Relaxed structures from a DFT study of these cases:
- N on O's site with added F near the interface of amorphous Al2O3 on amorphous InGaZnO4
- N on O's site near the interface of amorphous Al2O3 on amorphous InGaZnO4

They can include metastable forms and reference structures, such as a clean host or a free molecule. Learned potentials proposed many of the starting structures, and made any amorphous part.

A periodic cell (Al52FGa20In20NO157Zn20), relaxed in r2SCAN:
271
Lattice="11 0 0 0 11 0 0 0 25.6374" pbc="T T T"
Ga 8.319 3.762 0.33
O 7.592 9.48 0.258
O 0.294 9.916 0.27
In 2.591 3.954 0.505
Zn 6.95 0.257 0.657
Zn 3.573 0.525 0.671
O 5.731 7.196 0.756
Ga 5.714 5.301 1.106
O 8.976 5.337 1.138
In 3.581 7.493 1.119
In 9.426 9.075 1.089
O 5.87 3.23 1.196
In 10.953 6.136 1.188
O 1.387 7.709 1.189
O 3.857 5.371 1.361
O 3.122 2.2 1.632
O 9.118 2.663 1.611
O 3.369 9.798 1.596
Zn 0.022 2.897 1.654
O 0.452 0.974 1.759
Zn 1.493 9.634 1.861
O 0.949 4.486 2.21
O 5.86 0.28 2.353
O 8.836 10.601 2.478
Ga 5.823 2.109 2.584
O 9.682 7.548 2.602
O 6.408 5.538 2.905
Zn 8.471 5.824 2.999
Ga 10.409 0.297 3.096
O 4.279 7.677 3.141
Ga 2.88 2.017 3.421
Zn 8.876 2.868 3.506
O 0.443 9.73 3.531
In 4.315 9.854 3.477
O 7.18 2.087 3.844
O 1.08 6.706 3.832
O 4.623 2.67 3.913
Zn 4.99 4.677 3.981
Ga 1.362 4.849 4.008
Ga 10.784 7.999 4.034
O 2.978 0.351 4.124
In 7.408 10.902 4.12
O 1.652 2.969 4.344
O 9.38 4.532 4.272
In 6.044 7.302 4.309
Zn 2.904 7.11 4.388
O 6.063 9.366 4.449
O 10.112 1.457 4.492
O 3.222 5.154 4.625
O 7.946 6.856 5.015
Zn 1.68 10.254 5.03
O 2.991 8.854 5.199
O 8.79 9.995 5.446
Ga 5.761 2.398 5.515
O 6.18 4.224 5.556
Zn 0.178 2.866 5.665
O 0.871 4.81 5.934
O 10.708 8.118 5.868
O 6.657 0.878 5.962
In 8.298 4.941 5.97
O 5.041 6.816 6.131
In 2.832 3.993 6.424
In 9.764 0.494 6.459
O 4.211 2.315 6.642
In 8.673 8.191 6.601
Zn 0.292 6.426 6.748
O 0.787 10.715 6.669
In 3.905 8.3 7.004
O 9.789 2.568 7.059
Zn 2.785 0.848 7.229
O 1.568 2.432 7.172
Zn 5.683 5.361 7.322
O 9.417 6.235 7.384
O 4.209 10.379 7.415
O 1.759 7.542 7.586
O 7.019 8.738 7.737
Ga 0.732 9.147 7.682
In 6.395 10.776 7.675
O 7.455 4.354 7.803
O 8.494 0.357 8.148
O 4.033 4.491 8.108
In 8.129 2.488 8.523
Ga 4.473 2.632 8.59
O 10.094 8.966 8.591
O 6.129 1.816 8.695
In 0.287 2.911 8.782
Zn 8.588 5.412 9.019
O 4.21 8.271 9.117
O 1.932 9.677 9.067
O 3.372 1.138 9.195
O 5.911 6.094 9.208
Ga 3.945 10.161 9.388
O 0.112 1.001 9.574
Zn 2.175 7.639 9.557
In 6.347 8.107 9.627
O 9.505 3.738 9.661
O 5.858 10.3 9.787
O 1.682 3.893 9.956
In 9.464 10.878 9.993
Ga 4.553 5.245 10.066
Ga 9.892 7.867 10.112
O 8.272 6.931 10.199
Zn 1.73 0.199 10.255
O 4.534 3.406 10.384
O 0.427 6.939 10.412
Zn 6.227 1.125 10.581
O 8.146 1.462 10.566
O 3.128 6.367 10.724
Ga 2.873 2.973 11.107
O 9.191 9.247 11.217
N 3.266 9.949 11.396
F 0.593 9.974 11.427
In 1.093 5.245 11.531
O 2.155 1.401 11.68
In 9.185 2.811 11.74
O 5.406 5.822 11.961
Zn 7.493 6.22 11.955
Ga 4.23 7.26 11.969
O 5.64 8.499 11.978
O 5.26 1.276 12.209
O 0.008 3.529 12.289
O 8.163 4.519 12.402
Zn 4.84 10.412 12.444
O 2.779 4.184 12.495
Ga 1.888 9.253 12.684
O 10.076 1.012 12.758
Ga 0.877 1.278 12.978
Ga 9.604 8.953 13.003
O 8.142 7.725 13.202
Zn 4.371 4.68 13.324
O 3.143 7.846 13.316
O 0.357 8.265 13.3
O 0.49 5.59 13.548
Ga 5.968 2.019 13.681
Ga 6.56 8.466 13.724
O 7.808 2.175 13.751
O 1.587 10.712 13.805
O 5.903 3.82 14.012
O 6.193 10.244 14.018
Al 0.09 3.956 14.091
Al 7.773 4.06 14.06
O 0.97 2.418 14.371
Al 0.545 6.989 14.526
O 9.457 9.937 14.536
In 9.341 1.086 14.785
O 9.441 3.781 14.841
O 7.442 5.59 15.012
O 4.083 5.73 15.113
Al 3.569 7.539 15.149
O 5.652 7.633 15.161
O 5.343 1.477 15.384
O 1.946 6.796 15.53
O 3.205 9.316 15.464
Al 1.845 10.453 15.511
O 10.162 7.246 15.566
Al 6.25 10.974 15.637
O 3.076 3.411 15.818
Al 5.773 5.739 15.751
O 0.687 4.273 15.988
Al 2.428 5.08 16.013
Al 8.588 6.525 16.047
Al 9.806 8.987 16.001
Al 1.428 2.498 16.112
O 7.875 0.344 16.211
O 2.228 0.925 16.338
O 8.153 8.289 16.328
Al 4.598 2.783 16.425
O 0.448 9.691 16.361
O 10.519 1.885 16.503
Al 9.79 3.587 16.671
O 5.694 4.177 16.748
O 5.593 9.797 16.748
Al 6.489 8.246 16.967
Al 3.943 9.357 17.081
O 8.036 2.861 17.219
O 8.932 5.174 17.166
O 3.998 7.611 17.213
O 6.67 6.421 17.316
Al 7.251 4.4 17.593
Al 7.912 1.204 17.765
O 2.496 5.29 17.786
O 4.279 1.974 17.944
O 1.546 2.608 18.049
O 2.784 10.185 17.981
Al 1 9.621 18.11
Al 2.641 1.045 18.21
Al 2.806 6.933 18.36
O 10.31 3.537 18.485
O 1.375 7.944 18.488
O 6.473 0.606 18.591
O 10.214 9.134 18.611
Al 10.87 1.814 18.667
Al 1.195 4.339 18.652
O 6.778 8.536 18.703
O 9.287 0.836 18.804
O 0.85 0.251 18.851
O 0.132 5.751 18.932
Al 9.454 5.068 19.216
Al 7.217 6.833 19.155
O 7.469 4.795 19.308
O 8.963 6.862 19.304
Al 10.72 7.461 19.263
Al 5.114 1.586 19.499
Al 6.335 10.071 19.643
Al 9.421 10.297 19.695
O 4.676 9.348 19.887
O 3.352 0.968 19.954
O 3.466 6.763 19.975
O 1.927 4.246 20.339
O 5.956 6.436 20.343
O 0.444 1.953 20.464
O 5.989 2.884 20.461
O 7.905 10.056 20.507
Al 0.939 0.22 20.746
Al 6.157 4.686 20.805
O 5.653 0.443 20.872
Al 4.881 7.82 20.855
O 2.047 9.779 20.875
Al 3.751 10.491 20.927
O 9.749 4.736 20.951
O 0.116 7.511 21
Al 2.953 5.51 21.082
O 10.383 10.432 21.125
Al 1.322 3.021 21.489
O 4.385 4.636 21.685
Al 6.605 1.707 21.831
Al 0.03 5.808 21.816
Al 1.674 8.189 21.811
O 6.211 8.57 21.878
O 3.561 8.173 22.096
O 1.783 6.271 22.162
Al 7.568 9.588 22.185
O 8.275 2.368 22.268
O 7.192 4.898 22.324
Al 8.873 4.217 22.415
O 2.706 2.481 22.529
O 1.003 0.487 22.554
O 0.425 3.983 22.638
O 3.896 10.935 22.747
Al 4.156 3.406 22.942
Al 10.6 10.252 22.908
O 7.003 0.113 23.042
O 9.071 9.091 23.032
O 5.632 2.451 23.142
O 9.776 5.965 23.102
Al 2.493 0.856 23.305
O 0.767 8.869 23.307
Al 4.157 7.912 23.703
Al 6.594 5.782 23.752
O 5.022 6.43 23.764
Al 9.273 7.479 23.804
Al 5.363 10.809 23.757
Al 8.707 1.723 23.885
O 10.01 0.543 24.218
O 9.327 3.555 24.229
Al 0.117 3.931 24.34
O 7.597 7.163 24.286
O 5.307 9.149 24.4
O 4.076 3.497 24.709
O 2.817 8.022 24.82
O 2.168 0.526 24.967
Al 5.731 2.664 25.033
Al 1.049 8.393 25.046
O 6.719 4.608 25.125
O 5.209 0.832 25.227
O 7.517 1.962 25.2
O 1.001 5.149 25.234
O 10.28 7.662 25.265
Al 6.552 8.223 25.265
O 0.614 2.579 25.359
Al 0.467 0.746 25.518

A periodic cell (Al52FGa20In20NO157Zn20, charge +3, net moment 1 μB), relaxed in r2SCAN:
271
Lattice="11 0 0 0 11 0 0 0 25.6374" pbc="T T T"
O 7.602 9.497 0.233
Ga 8.291 3.731 0.324
O 0.276 9.93 0.251
In 2.577 3.951 0.517
O 5.711 7.182 0.65
Zn 6.954 0.263 0.674
Zn 3.562 0.536 0.669
Ga 5.703 5.301 1.083
O 9.01 5.296 1.076
In 3.581 7.507 1.071
O 1.399 7.732 1.138
In 9.429 9.092 1.085
O 5.873 3.229 1.184
In 10.978 6.136 1.156
O 3.851 5.385 1.339
O 3.112 2.193 1.627
O 9.068 2.626 1.612
Zn 10.965 2.886 1.641
O 3.376 9.796 1.56
O 0.429 0.973 1.764
Zn 1.504 9.673 1.825
O 0.957 4.436 2.156
O 5.843 0.269 2.331
O 9.679 7.513 2.526
O 8.833 10.583 2.511
Ga 5.819 2.092 2.562
O 6.439 5.539 2.858
Zn 8.5 5.771 2.936
Ga 10.406 0.298 3.125
O 4.37 7.693 3.053
Ga 2.876 1.986 3.413
In 4.344 9.87 3.436
Zn 8.866 2.82 3.518
O 0.434 9.711 3.469
O 1.111 6.667 3.659
O 7.162 2.055 3.842
O 4.62 2.659 3.885
Zn 5.022 4.669 3.939
Ga 1.372 4.829 3.942
Ga 10.818 7.948 3.92
O 2.966 0.331 4.146
O 9.415 4.497 4.228
Zn 2.938 7.074 4.187
In 6.125 7.322 4.224
In 7.459 10.896 4.177
O 1.681 2.966 4.359
O 6.088 9.377 4.442
O 10.124 1.44 4.538
O 3.242 5.146 4.546
O 8.003 6.859 4.977
O 2.988 8.804 5.042
Zn 1.638 10.155 4.975
Ga 5.766 2.36 5.461
O 6.204 4.179 5.513
O 8.869 10.075 5.545
Zn 0.126 2.899 5.619
O 10.791 8.1 5.725
O 0.88 4.847 5.864
In 8.367 4.957 5.932
O 6.667 0.87 5.975
O 5.083 6.779 6.019
In 2.811 3.941 6.296
In 8.809 8.206 6.54
In 9.848 0.497 6.648
O 4.157 2.215 6.554
Zn 0.373 6.491 6.654
O 0.96 10.712 6.722
In 3.913 8.226 6.798
Zn 2.709 0.844 7.061
O 9.766 2.596 7.065
O 1.529 2.479 7.157
Zn 5.717 5.289 7.159
O 9.503 6.251 7.332
O 4.255 10.166 7.399
O 1.904 7.628 7.553
O 7.077 8.781 7.593
In 6.482 10.806 7.697
O 7.508 4.41 7.763
Ga 0.906 9.234 7.844
O 4.046 4.413 7.989
O 8.508 0.391 8.326
O 10.2 8.882 8.435
In 8.096 2.546 8.511
Ga 4.41 2.567 8.474
O 6.094 1.845 8.61
In 0.257 2.994 8.75
Zn 8.663 5.489 8.953
O 5.842 6.144 8.952
O 3.354 1.031 9.065
Ga 3.977 10.165 9.264
O 0 1.014 9.403
In 6.475 8.08 9.392
O 2.016 9.634 9.353
Zn 2.098 7.466 9.513
O 4.309 8.314 9.628
O 9.493 3.823 9.657
Ga 4.554 5.152 9.8
O 5.838 10.383 9.8
O 1.653 3.875 9.975
Ga 9.969 7.952 10.026
Zn 1.673 0.43 10.066
O 8.292 7.078 10.124
O 4.511 3.33 10.3
In 9.383 0.202 10.358
O 0.405 6.894 10.383
Zn 6.056 1.298 10.543
O 3.127 6.169 10.491
O 7.96 1.719 10.628
Ga 2.86 3.006 11.14
O 9.69 9.36 11.237
Ga 4.385 7.448 11.313
O 2.105 1.426 11.63
In 1.137 5.266 11.56
O 5.498 5.96 11.637
In 9.135 3.034 11.714
Zn 7.497 6.36 11.895
F 3.111 9.961 11.896
O 5.198 1.297 12.262
O 10.977 3.613 12.318
O 5.497 8.596 12.271
O 10.037 1.027 12.49
O 2.827 4.218 12.51
O 8.166 4.699 12.456
Zn 5.067 10.446 12.541
N 2.84 7.521 12.648
Ga 0.824 1.394 12.922
Zn 4.53 4.824 12.982
Ga 9.62 8.982 13.049
O 8.113 7.849 13.141
Ga 1.99 9.311 13.272
O 0.379 8.339 13.415
O 3.422 6.864 13.53
O 0.514 5.666 13.586
Ga 5.957 2.098 13.705
O 7.809 2.278 13.768
Ga 6.533 8.477 13.858
O 1.384 10.889 13.934
O 5.874 3.933 13.956
Al 0.033 4.056 14.118
Al 7.753 4.174 14.085
O 6.291 10.278 14.162
O 0.792 2.462 14.372
O 9.423 10.023 14.536
Al 0.525 7.016 14.633
In 9.312 1.142 14.785
O 9.397 3.893 14.886
O 2.997 9.173 14.909
O 7.411 5.672 15.066
O 5.633 7.675 15.315
O 5.341 1.539 15.386
Al 3.624 7.55 15.524
O 4.079 5.779 15.573
O 10.115 7.297 15.614
O 1.918 6.836 15.653
Al 1.92 10.476 15.65
Al 6.2 0.023 15.75
O 3.029 3.439 15.815
Al 5.781 5.731 15.879
O 0.646 4.324 16.018
Al 9.757 9.061 16.004
Al 1.375 2.558 16.077
Al 2.434 5.098 16.077
Al 8.561 6.563 16.117
O 7.856 0.377 16.263
O 2.234 1.043 16.291
O 0.407 9.714 16.347
Al 4.564 2.827 16.408
O 8.122 8.343 16.351
O 10.497 1.929 16.526
Al 9.783 3.636 16.696
O 5.752 4.132 16.785
O 5.478 9.828 16.832
Al 6.474 8.297 16.98
O 8.914 5.217 17.242
O 8.076 2.872 17.288
O 6.654 6.457 17.398
O 3.876 7.771 17.357
O 2.675 10.181 17.611
Al 7.263 4.371 17.662
Al 7.905 1.215 17.817
O 4.277 1.98 17.912
O 2.417 5.291 17.855
Al 4.157 9.406 17.918
O 1.52 2.633 18.049
Al 2.611 1.114 18.127
Al 0.921 9.636 18.059
Al 2.677 6.931 18.379
O 10.325 3.59 18.515
Al 10.87 1.837 18.637
O 1.309 7.999 18.567
O 10.143 9.15 18.58
O 6.476 0.587 18.658
Al 1.129 4.334 18.685
O 0.867 0.249 18.824
O 9.314 0.877 18.811
O 6.722 8.558 18.75
O 0.109 5.792 19.065
Al 7.181 6.841 19.19
Al 10.649 7.498 19.246
Al 9.419 5.075 19.279
O 7.456 4.803 19.367
O 8.929 6.889 19.404
Al 5.105 1.581 19.458
O 4.525 9.406 19.673
Al 9.452 10.357 19.689
Al 6.37 10.026 19.829
O 3.323 0.941 19.859
O 3.442 6.788 19.951
O 0.433 1.954 20.447
O 1.891 4.24 20.35
O 5.92 6.435 20.375
O 5.961 2.858 20.454
O 7.977 10.232 20.553
Al 0.966 0.24 20.718
Al 6.119 4.668 20.814
Al 4.827 7.811 20.777
O 5.541 0.414 20.883
O 2.094 9.822 20.868
O 9.717 4.67 20.996
Al 2.943 5.494 21.017
O 0.113 7.546 21.039
Al 3.77 10.579 20.957
O 10.467 10.344 21.088
Al 1.319 2.995 21.495
O 6.175 8.832 21.479
O 4.34 4.617 21.653
Al 6.566 1.691 21.826
Al 1.728 8.314 21.847
Al 10.985 5.69 21.867
O 1.706 6.375 22.01
O 3.593 8.224 22.055
O 8.235 2.335 22.244
Al 7.58 9.639 22.173
O 7.146 4.873 22.32
Al 8.78 4.145 22.415
O 0.987 0.527 22.529
O 2.711 2.463 22.505
O 0.513 4.035 22.652
O 3.863 10.947 22.772
Al 4.136 3.405 22.942
Al 10.599 10.283 22.896
O 6.973 0.126 23.027
O 9.066 9.087 22.988
O 5.604 2.439 23.133
O 9.765 5.973 23.11
Al 2.463 0.873 23.325
O 0.779 8.918 23.293
O 5.007 6.431 23.612
Al 6.569 5.779 23.743
Al 4.164 7.915 23.677
Al 9.263 7.485 23.799
Al 5.342 10.839 23.765
Al 8.683 1.706 23.868
O 9.987 0.533 24.187
O 9.314 3.535 24.169
O 7.566 7.191 24.204
Al 0.096 3.937 24.342
O 5.364 9.136 24.277
O 4.057 3.501 24.703
O 2.812 8.034 24.757
O 2.139 0.534 24.976
Al 5.709 2.664 25.032
Al 1.04 8.416 25.037
O 6.702 4.612 25.106
O 5.198 0.834 25.231
O 7.502 1.965 25.18
O 1.011 5.157 25.199
O 10.277 7.682 25.237
Al 6.571 8.246 25.236
O 0.566 2.576 25.346
Al 0.441 0.754 25.528

A periodic cell (Al52FGa20In20NO157Zn20, charge +2), relaxed in r2SCAN:
271
Lattice="11 0 0 0 11 0 0 0 25.6374" pbc="T T T"
O 7.574 9.493 0.232
O 0.274 9.934 0.245
Ga 8.295 3.755 0.307
In 2.574 3.956 0.493
Zn 6.955 0.271 0.654
Zn 3.556 0.548 0.661
O 5.707 7.194 0.653
In 9.414 9.098 1.042
Ga 5.698 5.311 1.06
O 8.985 5.319 1.099
In 3.576 7.511 1.058
O 1.39 7.734 1.142
O 5.865 3.243 1.175
In 10.957 6.15 1.153
O 3.845 5.386 1.336
O 3.108 2.207 1.633
O 9.078 2.651 1.601
Zn 10.976 2.906 1.625
O 3.359 9.826 1.581
O 0.434 0.99 1.748
Zn 1.485 9.671 1.815
O 0.939 4.465 2.173
O 5.85 0.285 2.349
O 9.65 7.547 2.527
O 8.813 10.613 2.455
Ga 5.802 2.115 2.553
O 6.412 5.55 2.855
Zn 8.477 5.805 2.945
Ga 10.382 0.317 3.076
O 4.321 7.703 3.052
Ga 2.848 2.003 3.414
Zn 8.85 2.866 3.489
O 0.414 9.739 3.471
In 4.304 9.883 3.454
O 1.067 6.699 3.701
O 7.152 2.101 3.83
O 4.598 2.679 3.879
Zn 4.986 4.683 3.915
Ga 10.775 7.99 3.924
Ga 1.352 4.859 3.951
In 7.398 10.909 4.093
O 2.945 0.36 4.178
O 9.405 4.522 4.249
Zn 2.896 7.102 4.194
In 6.069 7.319 4.214
O 1.669 2.996 4.374
O 6.055 9.371 4.436
O 10.124 1.469 4.492
O 3.221 5.174 4.555
O 7.953 6.858 4.962
Zn 1.611 10.176 4.985
O 2.958 8.824 5.062
Ga 5.735 2.389 5.448
O 8.815 10.072 5.443
O 6.171 4.208 5.514
Zn 0.108 2.956 5.619
O 10.72 8.139 5.737
O 6.583 0.854 5.904
O 0.871 4.885 5.887
In 8.331 4.968 5.937
O 5.05 6.811 6.039
In 2.799 3.965 6.312
In 9.806 0.532 6.484
In 8.722 8.225 6.487
O 4.142 2.237 6.565
Zn 0.321 6.529 6.649
O 0.902 10.737 6.722
In 3.863 8.236 6.831
O 9.748 2.612 7.031
Zn 2.686 0.869 7.062
O 1.508 2.497 7.155
Zn 5.694 5.319 7.172
O 9.453 6.306 7.343
O 4.197 10.198 7.388
O 1.823 7.689 7.562
O 7.059 8.803 7.618
In 6.404 10.815 7.633
O 7.487 4.415 7.767
Ga 0.854 9.304 7.899
O 4.041 4.425 8
O 8.464 0.4 8.142
In 8.103 2.547 8.498
Ga 4.404 2.576 8.489
O 6.098 1.85 8.602
O 10.153 9.022 8.579
In 0.241 2.978 8.759
Zn 8.652 5.478 8.965
O 5.826 6.176 8.961
O 3.334 1.049 9.073
Ga 3.945 10.189 9.265
In 6.468 8.112 9.44
O 1.99 9.668 9.388
O 10.99 1.021 9.456
Zn 2.081 7.467 9.5
O 4.267 8.326 9.563
O 9.473 3.796 9.653
Ga 4.558 5.148 9.824
O 5.825 10.387 9.761
O 1.663 3.825 9.977
In 9.348 10.968 10.021
Zn 1.663 0.454 10.131
O 8.283 7.064 10.135
Ga 9.955 7.922 10.089
O 4.516 3.322 10.303
O 0.395 6.865 10.362
Zn 6.119 1.286 10.53
O 3.096 6.163 10.462
O 8.06 1.552 10.568
Ga 2.876 3 11.174
Ga 4.381 7.423 11.242
O 9.685 9.358 11.271
In 1.117 5.227 11.532
O 5.478 5.928 11.606
O 2.124 1.424 11.686
In 9.153 2.869 11.756
Zn 7.509 6.292 11.895
F 3.202 9.973 11.936
O 5.667 8.573 12.094
O 5.245 1.288 12.232
O 10.956 3.619 12.297
O 8.135 4.592 12.394
O 2.85 4.269 12.494
Zn 5.17 10.417 12.456
O 10.069 1.06 12.738
N 3.17 7.731 12.751
Ga 0.875 1.373 13.024
Zn 4.541 4.853 13.024
O 8.162 7.789 13.137
Ga 9.653 8.965 13.085
O 0.428 8.316 13.395
Ga 2.046 9.3 13.362
O 0.546 5.663 13.56
O 3.764 7.128 13.636
Ga 5.936 2.094 13.712
O 7.783 2.248 13.775
Ga 6.574 8.435 13.814
O 5.871 3.925 13.965
O 1.428 10.874 14.004
Al 0.067 4.049 14.1
Al 7.77 4.139 14.063
O 6.279 10.227 14.129
O 1.01 2.575 14.342
Al 0.537 6.997 14.627
O 9.432 9.954 14.586
In 9.295 1.088 14.8
O 9.426 3.875 14.845
O 7.428 5.649 15.032
O 3.023 9.187 15.021
O 5.665 7.655 15.286
O 5.319 1.504 15.382
O 4.092 5.76 15.542
O 1.941 6.813 15.618
O 10.13 7.263 15.611
Al 3.628 7.546 15.569
Al 1.948 10.466 15.738
Al 6.179 10.98 15.723
O 3.057 3.44 15.865
Al 5.801 5.696 15.863
O 0.652 4.329 16.044
Al 1.403 2.564 16.09
Al 2.446 5.091 16.095
Al 8.569 6.532 16.112
Al 9.785 9.017 16.065
O 7.829 0.331 16.253
O 2.255 1.049 16.331
O 10.525 1.916 16.442
Al 4.571 2.793 16.441
O 8.142 8.306 16.371
O 0.428 9.691 16.386
Al 9.803 3.609 16.671
O 5.766 4.101 16.774
O 5.473 9.793 16.817
Al 6.487 8.274 16.976
O 8.08 2.815 17.248
O 8.893 5.163 17.207
O 6.643 6.439 17.373
O 3.888 7.737 17.387
O 2.687 10.174 17.643
Al 7.277 4.308 17.657
Al 7.895 1.171 17.809
O 2.458 5.285 17.866
Al 4.167 9.382 17.928
O 4.284 1.962 17.952
O 1.517 2.633 18.071
Al 0.931 9.616 18.108
Al 2.61 1.108 18.169
Al 2.687 6.911 18.435
O 10.303 3.551 18.502
O 1.336 7.99 18.598
O 10.152 9.134 18.587
O 6.469 0.554 18.661
Al 10.875 1.834 18.68
Al 1.127 4.352 18.674
O 6.709 8.538 18.744
O 0.872 0.249 18.837
O 9.322 0.85 18.783
O 0.086 5.79 18.912
Al 9.434 5.08 19.238
Al 7.177 6.816 19.169
O 8.911 6.868 19.345
Al 10.657 7.476 19.312
O 7.45 4.765 19.35
Al 5.105 1.538 19.496
O 4.528 9.381 19.679
Al 9.456 10.34 19.689
Al 6.366 10.001 19.838
O 3.324 0.9 19.896
O 3.443 6.769 20.008
O 1.866 4.283 20.366
O 5.929 6.413 20.367
O 0.439 1.953 20.462
O 5.98 2.827 20.464
O 7.976 10.216 20.544
Al 0.963 0.234 20.738
Al 6.139 4.646 20.807
Al 4.839 7.788 20.79
O 5.555 0.383 20.904
O 2.043 9.786 20.86
O 9.761 4.733 20.958
O 0.087 7.502 21.034
Al 3.733 10.493 20.987
Al 2.939 5.497 21.113
O 10.434 10.406 21.104
Al 1.294 3.029 21.496
O 6.197 8.805 21.484
O 4.373 4.593 21.655
Al 6.598 1.683 21.829
Al 0.049 5.804 21.838
Al 1.648 8.204 21.797
O 3.603 8.303 22.03
O 1.815 6.318 22.194
Al 7.589 9.638 22.169
O 8.263 2.363 22.253
O 7.18 4.877 22.309
Al 8.862 4.215 22.403
O 0.991 0.509 22.548
O 2.69 2.484 22.511
O 0.437 4.01 22.649
O 3.858 10.964 22.782
Al 4.143 3.387 22.93
Al 10.602 10.271 22.891
O 6.989 0.128 23.03
O 9.061 9.1 23.011
O 5.61 2.417 23.137
O 9.776 5.95 23.113
Al 2.461 0.887 23.323
O 0.764 8.895 23.291
O 5.022 6.474 23.594
Al 4.142 7.944 23.648
Al 6.574 5.786 23.711
Al 9.275 7.479 23.771
Al 5.347 10.857 23.753
Al 8.702 1.738 23.871
O 9.995 0.551 24.203
O 9.312 3.555 24.213
O 7.576 7.188 24.199
Al 0.095 3.961 24.339
O 5.356 9.153 24.269
O 4.064 3.499 24.696
O 2.822 8.066 24.773
O 2.142 0.551 24.978
Al 5.717 2.667 25.022
Al 1.041 8.414 25.018
O 6.692 4.627 25.095
O 5.204 0.836 25.241
O 7.503 1.973 25.182
O 1.006 5.17 25.217
O 10.271 7.676 25.235
Al 6.556 8.242 25.207
O 0.588 2.6 25.347
Al 0.439 0.767 25.506
